Relaxed structures: amorphous SiO2/HfO2 with an oxide layer of 50% Be and 50% Yb

Each slab has the added oxide between SiO2 below and HfO2 above. Learned potentials melted, quenched and relaxed it. DFT then relaxed only its middle, for up to 12 steps.

A slab (Be4Hf24O106Si24Yb4), relaxed in r2SCAN:
162
Lattice="10.5 0 0 0 10.5 0 0 0 28" pbc="T T F"
O 7.79 6.24 5.081
O 4.939 6.402 5.133
O 10.41 6.859 5.071
O 6.233 4.165 5.306
O 9.533 4.225 5.411
O 0.733 9.463 5.442
O 2.525 7.428 5.456
O 2.498 0.951 5.621
Si 6.339 5.727 5.636
O 10.414 1.648 5.728
O 7.831 2.153 5.703
Si 9.263 5.832 5.664
Si 0.988 7.881 5.792
O 5.089 1.95 5.865
Si 1.001 0.464 6.069
Si 9.294 2.764 6.137
Si 6.422 2.822 6.174
Si 3.802 6.824 6.248
Si 3.625 1.691 6.533
O 2.949 3.075 7.019
O 6.349 5.993 7.243
O 4.55 7.909 7.213
O 3.467 5.588 7.281
O 9.305 6.053 7.288
O 0.857 7.606 7.394
O 1.061 4.887 7.631
O 0.977 0.293 7.675
O 7.126 8.416 7.718
O 3.947 0.714 7.766
O 9.174 3.035 7.761
O 6.599 3.22 7.761
Si 2.572 4.368 7.894
Si 5.906 7.375 7.948
Si 0.24 6.236 8.024
O 9.079 9.995 8.406
O 6.504 0.295 8.511
Si 7.905 3.385 8.738
Si 7.565 9.588 8.737
Si 4.91 0.481 9.021
Si 0.094 10.417 8.981
O 3.144 3.952 9.351
O 8.073 4.825 9.523
O 5.572 7.168 9.522
O 0.06 6.451 9.572
O 4.624 9.581 9.79
O 0.796 9.208 9.857
O 0.028 1.149 10.047
O 7.761 2.354 9.98
O 4.33 1.582 10.07
O 7.202 9.052 10.307
Si 4.071 3.154 10.426
Si 5.573 8.478 10.464
O 5.587 3.647 10.571
Si 8.19 5.257 11.117
Si 0.375 6.042 11.082
O 1.754 5.263 11.159
Si 6.838 2.816 11.272
O 7.849 6.788 11.397
Si 0.861 8.941 11.473
O 9.741 5.071 11.642
Si 0.194 1.081 11.689
Be 7.871 8.241 11.716
O 3.392 3.418 11.877
O 0.418 7.449 11.886
O 7.492 4.115 12.028
O 5.205 8.229 11.989
O 2.357 9.158 12.129
O 10.259 9.993 12.075
O 1.712 1.202 12.185
O 6.64 1.529 12.177
O 9.63 1.979 12.477
Si 2.492 4.617 12.457
Be 2.713 0.178 12.652
O 7.535 9.027 12.98
O 3.241 5.926 13.1
Be 6.148 8.474 13.249
Hf 3.434 7.889 13.498
Yb 7.98 0.68 13.552
O 1.419 4.157 13.601
O 3.839 0.04 13.705
Yb 9.907 3.119 14.278
O 5.286 7.989 14.421
O 4.928 2.472 14.541
O 7.846 2.735 14.5
O 1.964 7.74 14.636
Si 4.71 0.902 14.78
O 6.276 0.28 15.044
O 9.713 1.022 15.04
O 6.494 5.388 15.014
Yb 1.655 5.707 15.107
Hf 6.365 3.55 15.476
O 10.018 5.104 15.513
O 3.818 6.06 15.8
Hf 5.681 6.822 16.056
O 4.193 0.657 16.334
Hf 10.258 0.32 16.774
O 1.442 1.42 16.782
O 5.117 8.708 16.948
O 0.854 9.188 16.949
O 7.862 3.85 17.003
O 1.73 4.505 16.968
Be 2.902 1.032 17.129
O 4.854 3.713 17.064
O 8.209 9.744 17.084
Hf 6.286 10.307 17.05
Hf 9.138 5.448 17.222
O 7.676 6.899 17.181
Hf 3.487 5.227 17.612
O 6.458 1.494 18.138
O 5.182 6.367 18.056
O 9.702 1.645 18.191
O 10.001 6.978 18.294
Yb 1.27 2.872 18.424
O 2.687 6.949 18.37
O 3.172 1.587 18.534
Hf 1.146 8.258 18.612
Hf 8.345 8.316 18.566
Hf 4.821 2.661 18.749
Hf 8.137 2.812 18.697
Hf 4.452 8.091 18.745
O 9.7 4.212 18.905
O 6.427 9.17 19.065
O 3.125 4.056 19.211
O 2.898 9.327 19.174
O 9.933 9.399 19.195
O 6.454 3.876 19.287
O 1.187 2.886 20.791
O 4.685 2.884 20.791
O 8.186 2.885 20.792
O 1.184 8.135 20.793
O 4.686 8.135 20.794
O 8.186 8.135 20.794
O 1.187 0.16 20.987
O 4.689 0.16 20.987
O 8.186 0.159 20.992
O 1.189 5.41 20.984
O 4.686 5.41 20.988
O 8.187 5.408 20.991
Hf 2.937 4.296 21.276
Hf 6.435 4.297 21.276
Hf 9.938 4.296 21.275
Hf 2.937 9.547 21.276
Hf 6.436 9.546 21.281
Hf 9.937 9.546 21.279
Hf 1.188 1.632 22.374
Hf 4.687 1.631 22.375
Hf 8.187 1.631 22.376
Hf 1.188 6.88 22.375
Hf 4.686 6.881 22.377
Hf 8.188 6.881 22.377
O 2.936 2.924 22.747
O 6.433 2.923 22.747
O 9.937 2.922 22.745
O 2.933 8.174 22.746
O 9.937 8.171 22.749
O 2.938 0.484 22.801
O 6.436 0.484 22.806
O 9.937 0.483 22.802
O 2.937 5.733 22.803
O 6.435 5.734 22.801
O 9.94 5.731 22.8
O 6.436 8.173 22.752

A slab (Be4Hf24O106Si24Yb4), relaxed in r2SCAN:
162
Lattice="10.5 0 0 0 10.5 0 0 0 28" pbc="T T F"
O 7.074 5.351 5.104
O 8.519 3.264 5.175
O 4.987 6.878 5.264
O 9.658 9.838 5.295
O 0.181 1.954 5.443
O 5.812 2.971 5.542
O 0.359 4.674 5.455
O 2.232 6.563 5.534
O 10.15 7.222 5.466
O 7.643 7.976 5.544
O 3.707 4.437 5.578
Si 7.146 3.866 5.772
Si 6.57 6.749 5.754
Si 9.993 3.36 5.866
Si 3.713 6.039 5.926
Si 0.732 6.16 6.035
Si 9.18 8.419 5.971
Si 0.029 0.477 6.095
O 3.584 1.677 6.187
Si 4.358 3.107 6.276
O 1.559 10.446 6.303
Si 2.772 0.63 7.145
O 6.54 6.491 7.342
O 7.267 3.893 7.397
O 9.779 0.637 7.539
O 9.819 3.483 7.477
O 3.912 6.239 7.53
O 9.44 8.628 7.59
O 0.684 6.24 7.665
O 3.672 9.899 7.747
O 4.418 3.445 7.846
O 2.139 1.494 8.373
Si 8.556 4.02 8.352
Si 5.299 6.483 8.354
Si 9.726 9.904 8.616
O 8.817 5.601 8.675
Si 10.323 6.202 9.092
O 5.051 7.927 9.064
Si 4.256 9.356 9.167
Si 4.493 3.734 9.41
O 0.616 9.979 9.422
O 5.295 5.228 9.517
O 8.478 9.681 9.642
O 5.213 0.025 9.707
Si 1.917 2.33 9.722
O 8.456 3.271 9.795
O 2.856 3.737 9.835
O 0.44 2.827 9.903
O 9.864 7.524 9.96
O 0.803 5.457 10.097
O 2.994 9.186 10.169
O 5.04 2.576 10.355
Be 2.15 5.108 10.602
Si 8.547 8.282 10.555
Si 1.729 10.142 10.579
O 7.253 7.365 10.728
O 2.29 1.187 10.785
Si 9.63 2.84 10.867
Si 5.376 1.049 10.968
O 3.284 5.935 11.23
O 6.895 1.133 11.384
O 9.516 1.388 11.509
Yb 5.781 6.259 11.693
O 8.885 8.933 12.035
O 1.316 9.739 12.039
O 9.853 3.865 12.115
O 4.542 0.445 12.235
Hf 8.246 0.285 12.526
O 4.439 7.777 12.566
O 1.954 3.983 12.738
Si 3.202 6.672 12.687
O 6.43 4.66 12.824
O 1.921 7.46 13.189
Yb 3.214 9.477 13.241
Si 0.435 3.831 13.338
Yb 0.1 8.639 13.482
O 5.053 2.491 13.644
Be 5.251 0.806 13.741
O 3.869 5.617 13.716
O 6.787 0.329 13.998
Si 6.275 3.616 14.043
Hf 3.444 3.785 14.128
O 9.359 0.221 14.227
O 0.545 2.455 14.181
O 7.605 2.764 14.436
O 0.095 5.025 14.386
O 9.372 7.382 14.536
O 1.494 9.744 14.643
O 4.301 10.464 14.775
Si 9.531 5.963 15.194
Hf 0.771 0.905 15.338
O 5.399 4.195 15.318
O 8.174 5.144 15.443
Hf 7.846 1.166 15.526
O 2.566 4.136 15.769
O 2.428 1.278 16.324
O 9.71 0.858 16.635
O 6.081 1.012 16.638
O 10.134 6.152 16.75
Hf 4.11 0.158 16.76
O 2.66 6.446 16.911
O 6.228 6.303 16.98
Yb 4.401 5.088 17.056
O 7.977 2.743 17.235
Hf 1.386 4.78 17.337
Hf 7.572 4.808 17.275
O 5.141 9.053 17.602
O 10.423 3.588 17.845
O 2.726 9.552 17.777
O 5.907 3.923 18.104
O 8.096 8.43 18.127
O 2.885 3.819 18.289
Be 1.361 10.012 18.302
Hf 9.693 1.877 18.378
Hf 6.315 2.024 18.375
Hf 9.684 7.366 18.413
Hf 2.629 7.624 18.442
Hf 6.241 7.702 18.361
O 0.66 8.66 18.437
O 4.324 1.403 18.708
O 0.874 0.836 18.909
O 8.139 5.891 18.881
O 1.063 6.15 18.936
O 4.408 6.542 18.914
O 7.944 0.984 19.005
Be 3.152 2.507 19.006
O 6.216 2.183 20.55
O 6.216 7.434 20.547
O 9.717 7.435 20.547
O 2.711 2.187 20.55
O 9.714 2.186 20.553
O 2.711 7.437 20.552
O 2.715 4.908 20.747
O 6.215 4.906 20.74
O 9.715 4.907 20.749
O 2.713 10.159 20.749
O 6.215 10.155 20.743
O 9.714 10.158 20.744
Hf 0.963 0.773 21.036
Hf 4.465 0.771 21.032
Hf 7.965 0.773 21.034
Hf 0.965 6.023 21.035
Hf 4.465 6.022 21.031
Hf 7.965 6.021 21.03
Hf 2.714 3.435 22.136
Hf 6.214 3.436 22.133
Hf 9.714 3.435 22.139
Hf 2.713 8.686 22.137
Hf 6.215 8.684 22.133
Hf 9.713 8.684 22.133
O 0.964 2.141 22.51
O 4.464 2.139 22.505
O 7.965 2.14 22.509
O 0.962 7.39 22.51
O 4.466 7.388 22.506
O 7.965 7.39 22.503
O 0.965 4.583 22.563
O 4.465 4.581 22.558
O 7.961 4.583 22.56
O 0.961 9.833 22.561
O 4.465 9.83 22.559
O 7.963 9.832 22.56

A slab (Be4Hf24O106Si24Yb4), relaxed in r2SCAN:
162
Lattice="10.5 0 0 0 10.5 0 0 0 28" pbc="T T F"
O 1.726 0.815 5.195
O 8.563 4.352 5.249
O 8.873 7.211 5.328
O 9.904 9.843 5.316
O 4.494 1.259 5.394
O 7.326 1.817 5.519
O 9.898 2.016 5.553
O 2.766 3.223 5.576
O 5.592 3.574 5.8
Si 0.227 0.651 5.857
Si 2.967 1.622 5.887
Si 8.563 2.838 5.934
Si 8.208 5.837 5.905
O 6.58 5.995 5.857
Si 5.797 2.002 6.062
O 1.761 5.754 6.081
Si 9.53 8.482 6.144
Si 2.728 4.519 6.53
Si 5.654 4.928 6.666
O 0.451 7.987 6.698
O 4.114 5.325 6.791
Si 1.43 6.865 7.232
O 8.553 8.902 7.357
O 0.432 0.506 7.473
O 2.876 1.287 7.482
O 8.455 3.114 7.548
O 8.64 5.703 7.476
O 5.712 1.647 7.633
O 2.188 3.916 7.945
O 2.737 7.598 7.862
O 6.353 4.644 8.112
Si 7.969 4.474 8.322
Si 1.719 0.686 8.457
O 0.811 6.047 8.484
O 6.681 10.021 8.775
Si 8.082 9.222 8.855
Si 6.061 0.973 9.022
O 2.008 9.75 9.089
Si 1.812 4.938 9.171
Si 2.611 8.274 9.365
O 7.354 7.841 9.571
O 1.354 1.656 9.707
O 4.681 0.706 9.793
O 8.573 4.476 9.818
O 3.274 5.315 9.783
O 4.159 8.585 9.781
O 9.162 9.767 9.893
O 6.962 1.841 10.079
O 5.389 3.805 10.403
O 0.869 4.476 10.379
O 1.896 7.498 10.562
Si 4.415 9.9 10.705
Si 6.361 7.72 10.847
Si 9.832 4.213 10.852
Si 4.429 5.036 10.867
O 5.481 6.324 10.957
Si 0.754 1.706 11.232
O 9.904 2.661 11.248
Si 6.296 2.764 11.234
O 5.793 9.224 11.384
Si 9.465 9.733 11.543
O 0.193 0.288 11.732
O 3.312 10.448 11.693
O 9.621 5.345 12.001
O 9.985 8.303 12.034
O 1.861 2.332 12.235
O 7.245 7.578 12.225
O 7.317 3.52 12.251
O 3.823 4.495 12.261
Yb 0.87 6.858 12.298
O 5.391 1.992 12.395
O 8.145 10.132 12.393
Yb 7.675 5.596 12.722
Be 7.006 9.158 12.72
Hf 3.59 2.628 13.088
Be 3.379 10.044 13.116
O 3.724 8.582 13.344
O 3.462 0.749 14.148
O 1.046 5.45 14.087
O 6.234 9.107 14.183
Yb 6.771 2.58 14.276
O 5.225 6.619 14.409
Si 4.837 8.211 14.426
O 0.67 7.878 14.486
O 7.246 4.756 14.599
O 4.716 3.442 14.653
Be 10.353 9.129 14.725
O 0.505 0.022 14.864
O 7.599 0.831 15.105
Si 0.53 6.43 15.21
Be 7.236 9.81 15.267
O 8.886 9.103 15.419
O 9.236 2.924 15.628
Hf 5.393 5.077 15.605
O 9.419 6.289 15.699
Hf 9.531 0.939 15.771
O 4.084 8.547 15.846
Hf 2.751 0.336 15.98
O 1.826 1.937 16.396
Hf 8.448 4.532 16.396
O 6.634 3.444 16.602
O 1.363 6.414 16.671
O 6.961 6.206 16.83
O 6.8 9.315 16.761
Hf 8.233 7.88 16.942
O 1.819 9.319 16.959
O 4.312 5.932 17.108
O 4.299 0.339 17.332
Hf 2.996 7.649 17.283
O 9.723 0.336 17.602
O 4.124 3.165 18.041
O 9.405 4.913 18.057
O 9.768 7.965 18.152
Yb 2.125 2.724 18.294
Hf 5.629 9.783 18.319
Hf 5.899 2.781 18.43
Hf 0.359 6.114 18.547
Hf 5.743 6.384 18.548
Hf 0.551 9.713 18.503
O 4.454 8.059 18.586
O 6.643 0.947 18.926
O 7.019 7.92 18.883
O 1.702 0.778 19.031
O 6.618 4.561 19.014
O 1.651 4.672 18.982
O 1.706 7.825 18.972
O 0.395 2.715 20.605
O 5.645 2.716 20.611
O 0.393 6.217 20.607
O 5.643 6.218 20.612
O 0.392 9.715 20.606
O 5.641 9.716 20.612
O 2.924 2.716 20.805
O 8.172 2.717 20.809
O 2.921 6.216 20.806
O 8.17 6.219 20.809
O 2.92 9.717 20.806
O 8.17 9.717 20.809
Hf 1.81 0.967 21.089
Hf 7.059 0.968 21.097
Hf 1.811 4.465 21.09
Hf 7.06 4.467 21.096
Hf 1.808 7.966 21.09
Hf 7.057 7.968 21.099
Hf 4.395 2.715 22.196
Hf 9.648 2.716 22.193
Hf 4.393 6.215 22.196
Hf 9.646 6.217 22.193
Hf 4.392 9.716 22.196
Hf 9.646 9.716 22.193
O 0.441 0.967 22.561
O 3.248 0.967 22.619
O 5.69 0.966 22.569
O 8.501 0.967 22.622
O 0.442 4.464 22.561
O 3.249 4.466 22.62
O 5.69 4.466 22.566
O 8.502 4.469 22.621
O 0.441 7.967 22.564
O 3.248 7.966 22.618
O 5.689 7.966 22.571
O 8.501 7.968 22.622

A slab (Be4Hf24O106Si24Yb4), relaxed in r2SCAN:
162
Lattice="10.5 0 0 0 10.5 0 0 0 28" pbc="T T F"
O 9.453 1.031 5.194
O 2.692 1.472 5.206
O 0.976 9.902 5.186
O 3.265 4.152 5.429
O 9.105 8.671 5.393
O 3.424 9.337 5.379
O 4.354 6.725 5.452
O 8.498 3.562 5.575
Si 9.963 10.041 5.705
O 0.69 3.065 5.824
Si 2.359 10.477 5.801
O 5.934 4.643 5.864
O 8.193 6.123 5.919
Si 9.647 2.476 5.989
Si 2.338 2.895 5.956
Si 4.397 5.188 6.067
Si 4.208 8.184 6.199
Si 7.524 4.675 6.304
Si 8.807 7.499 6.526
O 5.645 8.907 6.477
O 9.979 10.101 7.327
O 2.252 0.192 7.433
O 10.143 7.243 7.389
O 2.799 2.696 7.513
O 9.347 2.107 7.552
O 3.961 5.355 7.635
O 3.351 7.867 7.552
O 7.769 8.031 7.633
O 7.481 0.161 7.679
Si 6.704 9.219 7.662
O 7.533 4.379 7.89
Si 9.003 0.622 8.109
Si 2.952 1.328 8.378
Si 3.072 6.487 8.387
O 1.5 6.109 8.521
O 4.458 0.77 8.641
Si 0.422 7.333 8.776
O 5.901 9.101 9.046
O 1.027 8.819 9.167
Si 7.12 4.374 9.486
O 9.72 0.37 9.603
O 1.841 1.038 9.632
Si 4.999 10.219 9.785
O 6.689 2.882 9.949
O 5.854 5.333 9.939
O 3.605 6.752 9.901
Si 0.761 10.292 9.87
O 10.123 6.89 10.053
O 8.432 4.853 10.289
O 3.683 9.559 10.347
O 6.02 0.494 10.788
Si 4.717 6.005 10.867
Si 8.957 6.256 10.961
O 7.757 7.297 10.962
Si 5.925 2.075 11.161
O 4.386 2.428 11.371
O 0.915 9.766 11.503
O 3.797 5.12 11.807
O 5.196 7.288 11.804
Yb 3.006 8.386 11.774
Be 6.765 7.441 12.005
Yb 2.937 3.397 12.438
O 9.657 5.965 12.369
O 6.781 2.363 12.532
O 0.704 3.256 12.654
O 4.048 9.62 12.994
Si 0.239 9.739 13.014
O 9.421 8.904 13.283
O 10.398 0.752 13.419
O 7.062 7.48 13.52
Si 10.404 2.316 13.648
O 7.322 4.756 13.739
Si 7.219 3.149 13.851
O 3.137 7.233 13.95
O 8.901 2.867 14.028
O 1.364 9.012 13.982
O 2.735 1.127 14.078
Yb 9.587 5.113 14.142
Yb 5.116 8.225 14.133
Be 3.724 10.467 14.203
Be 6.989 6.109 14.479
O 3.166 3.609 14.56
Si 1.867 7.656 14.794
Hf 8.406 8.39 14.888
O 6.901 9.654 14.949
O 0.662 6.54 14.952
Si 2.422 2.318 15.077
O 0.721 2.634 15.09
O 6.341 2.752 15.145
O 8.42 6.446 15.303
O 5.675 6.459 15.372
O 4.409 9.881 15.499
O 2.113 7.812 16.471
O 9.843 8.671 16.603
O 2.39 1.891 16.661
O 9.787 4.577 16.708
Hf 6.033 9.982 16.729
O 7.4 1.147 16.939
O 7.282 8.211 16.927
O 1.738 4.693 16.999
Hf 0.52 6.319 17.012
O 10.235 1.039 17.102
Hf 6.092 2.747 17.119
Hf 0.488 2.933 17.214
O 6.841 4.699 17.175
Hf 5.963 6.628 17.267
Be 10.304 9.997 17.308
O 4.971 0.992 17.639
O 4.918 8.514 17.721
O 4.343 3.304 18.08
O 4.227 6.232 18.181
Hf 3.099 8.134 18.289
Hf 3.232 1.347 18.397
Hf 8.434 4.718 18.391
O 9.601 6.494 18.404
Hf 8.615 1.138 18.505
Hf 3.048 4.702 18.473
Hf 8.559 8.293 18.472
O 9.608 3.002 18.667
O 2.371 10.001 18.693
O 1.772 6.556 18.829
O 9.779 9.884 18.787
O 1.838 2.902 18.919
O 7.156 2.882 18.904
O 7.206 9.95 18.902
O 7.187 6.507 18.956
O 3.079 1.22 20.542
O 8.33 1.219 20.544
O 3.079 4.713 20.54
O 8.328 4.716 20.545
O 3.077 8.219 20.537
O 8.327 8.217 20.542
O 0.551 1.222 20.738
O 5.801 1.215 20.732
O 0.549 4.718 20.736
O 5.801 4.712 20.736
O 0.549 8.219 20.738
O 5.799 8.213 20.734
Hf 1.669 2.97 21.026
Hf 6.919 2.964 21.025
Hf 1.664 6.467 21.021
Hf 6.915 6.463 21.025
Hf 1.665 9.97 21.024
Hf 6.916 9.965 21.024
Hf 4.333 1.213 22.125
Hf 9.582 1.219 22.129
Hf 4.33 4.711 22.126
Hf 9.581 4.716 22.129
Hf 4.328 8.213 22.123
Hf 9.578 8.216 22.128
O 3.038 2.968 22.501
O 8.287 2.967 22.501
O 3.034 6.468 22.493
O 5.475 6.462 22.549
O 8.283 6.47 22.5
O 0.226 9.969 22.549
O 3.035 9.965 22.497
O 5.477 9.964 22.547
O 8.285 9.967 22.5
O 0.23 2.97 22.554
O 5.48 2.96 22.55
O 0.226 6.466 22.55

A slab (Be4Hf24O106Si24Yb4), relaxed in r2SCAN:
162
Lattice="10.5 0 0 0 10.5 0 0 0 28" pbc="T T F"
O 9.097 1.572 5.057
O 8.231 4.339 5.146
O 7.171 6.848 5.147
O 8.261 9.441 5.203
O 0.413 10.182 5.446
Si 9.341 0.075 5.708
Si 8.939 3.014 5.849
O 5.529 4.785 5.818
Si 7.1 5.345 5.828
Si 7.196 8.347 5.835
O 3.192 10.084 5.798
O 5.653 8.899 5.853
O 5.599 0.946 6.032
O 2.897 3.779 6.27
O 10.487 3.394 6.36
Si 4.717 10.113 6.418
Si 1.708 10.411 6.43
O 1.726 1.472 6.869
O 7.702 2.66 6.873
Si 1.526 3.075 6.934
Si 4.393 4.19 6.876
Si 6.295 1.896 7.17
O 9.164 0.213 7.326
O 7.541 5.536 7.387
O 7.702 8.119 7.365
O 5.116 2.912 7.572
O 1.435 9.415 7.686
O 4.487 10.1 8.027
O 4.138 5.215 8.109
Si 7.386 6.855 8.331
O 6.744 0.899 8.361
O 1.603 3.578 8.467
Si 8.28 0.438 8.646
O 5.848 6.997 8.83
Si 1.321 9.243 9.29
Si 4.819 5.886 9.394
O 8.47 6.831 9.483
O 0.429 7.951 9.632
Si 4.173 10.046 9.582
O 0.02 5.295 9.746
O 8.732 1.611 9.769
O 0.769 0.171 9.883
Si 1.094 4.111 9.92
O 2.832 9.185 9.898
O 8.389 9.793 9.852
O 3.886 1.086 10.081
O 3.716 6.708 10.228
Si 9.917 6.76 10.197
O 5.426 4.718 10.346
O 5.4 9.489 10.471
O 0.577 2.77 10.705
O 2.261 4.691 10.893
Si 8.497 0.517 10.993
Si 0.715 1.227 11.1
Si 2.956 6.049 11.497
Si 3.692 1.456 11.641
O 7.1 0.544 11.807
O 9.716 6.872 11.767
Si 5.248 4.243 11.909
O 9.856 0.706 11.953
O 2.103 1.123 12.024
O 4.32 2.872 11.969
Si 5.871 9.949 11.959
O 2.044 7.08 12.271
O 4.425 0.22 12.509
O 4.207 5.479 12.475
O 6.672 4.135 12.573
O 6.178 8.801 12.967
Yb 0.246 7.091 13.468
O 0.736 9.346 13.55
Hf 2.728 9.477 13.614
Be 7.575 3.608 13.685
Be 10.088 0.074 13.82
O 8.655 10.021 14.202
O 3.627 7.907 14.276
O 8.808 4.186 14.415
O 6.899 2.401 14.535
O 4.688 4.08 14.538
O 10.196 1.553 14.588
O 0.976 5.255 14.555
Hf 4.568 6.12 14.634
Yb 7.225 8.54 14.746
O 6.443 6.454 14.88
O 2.698 0.142 15.059
O 9.102 7.308 15.069
Hf 0.1 3.428 15.217
Si 5.522 2.929 15.286
Yb 8.25 0.97 15.658
O 4.691 1.699 15.833
Be 1.379 5.869 15.906
Yb 7.808 5.238 16.276
O 0.911 7.33 16.395
Si 9.84 7.784 16.443
O 6.756 9.955 16.353
O 3.869 6.127 16.452
O 6.19 3.697 16.605
O 1.522 2.531 16.653
O 9.707 9.372 16.685
Hf 3.025 1.097 16.767
O 9.41 3.605 16.766
O 1.271 5.016 17.114
O 6.461 6.575 17.52
O 9.152 6.743 17.562
O 8.621 1.193 17.849
O 4.134 10.129 17.791
O 1.619 10.321 17.821
O 3.684 2.74 18.163
Be 2.817 9.375 18.177
Hf 4.383 6.584 18.291
Hf 6.184 10.056 18.282
Hf 5.747 3.27 18.524
Hf 1.917 3.606 18.459
O 2.789 7.864 18.463
Hf 10.182 10.214 18.464
Hf 9.195 3.043 18.634
O 7.644 4.217 18.577
Hf 1.181 6.595 18.581
O 7.997 9.06 18.725
Hf 7.6 7.194 18.94
O 2.775 5.35 18.969
O 5.863 1.373 19.094
O 5.557 8.236 19.145
O 0.174 1.65 19.208
O 0.08 4.699 19.22
O 0.122 8.335 19.182
O 5.226 4.999 19.254
O 1.49 3.173 20.802
O 6.741 3.167 20.808
O 1.49 6.671 20.806
O 6.739 6.671 20.807
O 1.488 10.169 20.801
O 6.74 10.177 20.808
O 4.213 3.17 21.001
O 9.463 3.172 20.999
O 4.213 6.67 21.002
O 9.461 6.672 21
O 4.212 10.172 20.997
O 9.461 10.171 20.997
Hf 0.077 1.422 21.283
Hf 5.33 1.421 21.293
Hf 0.078 4.922 21.289
Hf 5.327 4.92 21.291
Hf 0.077 8.421 21.287
Hf 5.327 8.423 21.288
Hf 2.74 3.169 22.389
Hf 7.993 3.17 22.392
Hf 2.742 6.67 22.39
Hf 7.992 6.671 22.391
Hf 2.741 10.17 22.387
Hf 7.993 10.171 22.391
O 1.447 1.422 22.756
O 3.888 1.419 22.815
O 6.698 1.424 22.771
O 9.141 1.42 22.812
O 1.447 4.921 22.764
O 3.888 4.92 22.815
O 6.698 4.922 22.764
O 9.139 4.921 22.815
O 1.447 8.425 22.761
O 3.888 8.421 22.812
O 6.697 8.425 22.761
O 9.139 8.421 22.815

A slab (Be4Hf24O106Si24Yb4), relaxed in r2SCAN:
162
Lattice="10.5 0 0 0 10.5 0 0 0 29" pbc="T T F"
O 8.244 7.063 5.448
O 8.393 4.509 5.459
O 7.973 9.884 5.533
O 0.347 5.81 5.67
O 7.394 2.097 5.801
O 5.726 4.216 5.934
O 3.001 4.612 5.963
Si 9.213 5.822 5.985
O 9.852 1.128 6.137
Si 7.237 3.66 6.237
Si 8.248 0.815 6.309
Si 8.273 8.459 6.29
O 0.649 3.451 6.38
Si 1.443 4.853 6.473
O 4.195 2.248 6.57
Si 4.308 3.884 6.657
O 9.821 8.393 6.727
Si 0.405 1.994 7.017
O 1.873 1.411 7.268
O 1.326 9.439 7.537
O 9.158 5.789 7.612
Si 3.43 1.327 7.657
O 7.431 8.527 7.705
O 7.485 3.846 7.85
O 3.8 10.243 7.762
O 7.784 0.582 7.863
O 1.698 5.361 8.004
Si 0.031 8.687 8.129
O 4.382 4.26 8.261
O 3.086 7.684 8.324
O 10.147 2.132 8.412
Si 2.68 9.255 8.384
Si 8.338 4.94 8.708
Si 7.905 9.722 8.744
Si 1.965 6.646 8.943
O 0.535 7.417 9
O 3.798 1.893 9.129
O 9.495 9.501 9.073
Si 4.536 3.253 9.588
O 9.462 4.265 9.691
O 7.447 5.773 9.755
O 2.322 9.958 9.78
Si 9.965 2.751 9.886
O 6.013 2.992 10.106
O 7.085 9.582 10.094
O 2.338 6.473 10.519
O 8.746 1.988 10.694
O 0.88 2.811 10.712
O 3.504 3.615 10.845
Be 7.26 2.745 10.914
Si 1.83 10.304 11.242
O 0.262 10.495 11.412
Si 2.283 2.785 11.536
Si 6.714 9.434 11.674
O 2.561 1.167 11.838
Yb 7.364 5.867 11.791
O 5.144 9.518 11.863
Si 2.139 7.223 11.957
O 2.276 8.903 11.983
O 7.324 3.626 12.204
O 7.474 0.181 12.402
O 7.34 8.033 12.354
Hf 9.314 0.762 12.459
O 0.771 6.839 12.664
O 3.499 6.949 12.824
O 2.114 3.592 12.964
O 9.546 2.52 13.3
O 8.904 5.175 13.302
O 5.94 6.205 13.42
Si 8.373 3.623 13.458
Be 4.463 5.992 13.505
Yb 3.94 9.081 13.493
Be 6.747 7.564 13.868
O 9.71 10.125 14.12
Yb 10.164 6.528 14.328
Si 2.341 4.061 14.475
O 5.776 8.656 14.599
O 3.692 5.087 14.673
O 2.316 8.785 14.723
O 7.651 3.266 14.873
O 8.062 7.247 14.982
O 1.077 4.912 15.1
O 2.698 2.811 15.427
Si 9.195 10.356 15.606
O 4.771 0.321 15.688
O 7.58 10.232 15.71
Si 6.027 9.755 15.773
O 9.589 1.353 16.15
O 8.927 5.115 16.243
Si 7.777 6.292 16.259
O 6.188 6.013 16.399
Hf 4.331 5.437 16.599
O 0.259 7.097 16.607
Yb 1.821 8.877 16.583
Hf 3.653 1.731 16.728
Hf 8.31 2.889 16.679
O 10.02 9.477 16.743
O 1.972 0.582 17.078
O 4.839 3.628 17.144
Hf 0.48 5.143 17.1
O 5.897 9.055 17.232
O 6.62 1.746 17.268
O 3.514 7.208 17.258
O 10.256 3.326 17.454
O 2.379 4.773 17.733
O 8.115 6.947 17.786
Hf 0.224 1.311 18.047
Be 5.997 3.055 18.1
O 7.356 4.06 18.151
Hf 9.9 8.19 18.379
O 8.768 1.53 18.614
O 3.334 2.268 18.615
Hf 6.528 8.012 18.734
O 1.48 8.155 18.767
Hf 7.047 0.708 18.983
O 10.17 5.819 19.016
O 8.155 9.251 18.96
Hf 3.244 7.391 19.242
O 0.114 10.113 19.202
O 5.217 6.497 19.298
Hf 8.337 5.095 19.438
O 5.886 2.351 19.5
Hf 2.549 3.769 19.486
O 0.945 2.486 19.643
O 5.736 9.456 19.831
O 2.293 5.975 20.093
O 7.503 6.683 20.468
O 9.773 7.825 20.657
O 9.172 3.909 20.844
O 4.059 4.221 21.035
O 6.69 0.84 21.143
Hf 10.484 9.751 21.109
O 4.077 0.842 21.194
O 9.397 0.944 21.172
O 6.588 4.287 21.153
O 4.127 7.691 21.159
O 1.305 4.314 21.377
Hf 0.636 6.31 21.36
Hf 5.567 2.568 21.53
Hf 0.235 2.512 21.637
Hf 5.673 6.101 21.56
O 1.377 0.655 21.702
O 1.399 8.259 21.907
Hf 5.474 9.781 21.873
Hf 8.248 7.523 22.232
O 6.272 8.049 22.362
Hf 8.159 4.215 22.555
O 9.552 5.947 22.568
Hf 8.027 0.901 22.708
Hf 2.853 4.317 22.68
O 8.987 9.422 22.671
Hf 2.953 1.037 22.841
Hf 3.093 7.664 22.817
O 6.921 2.654 23.038
O 4.2 2.638 23.07
O 4.278 5.929 23.079
O 7.122 5.889 23.058
O 1.824 6.072 23.121
O 1.722 2.647 23.242
O 9.396 2.571 23.19
O 3.654 9.618 23.265
O 6.411 10.458 23.448
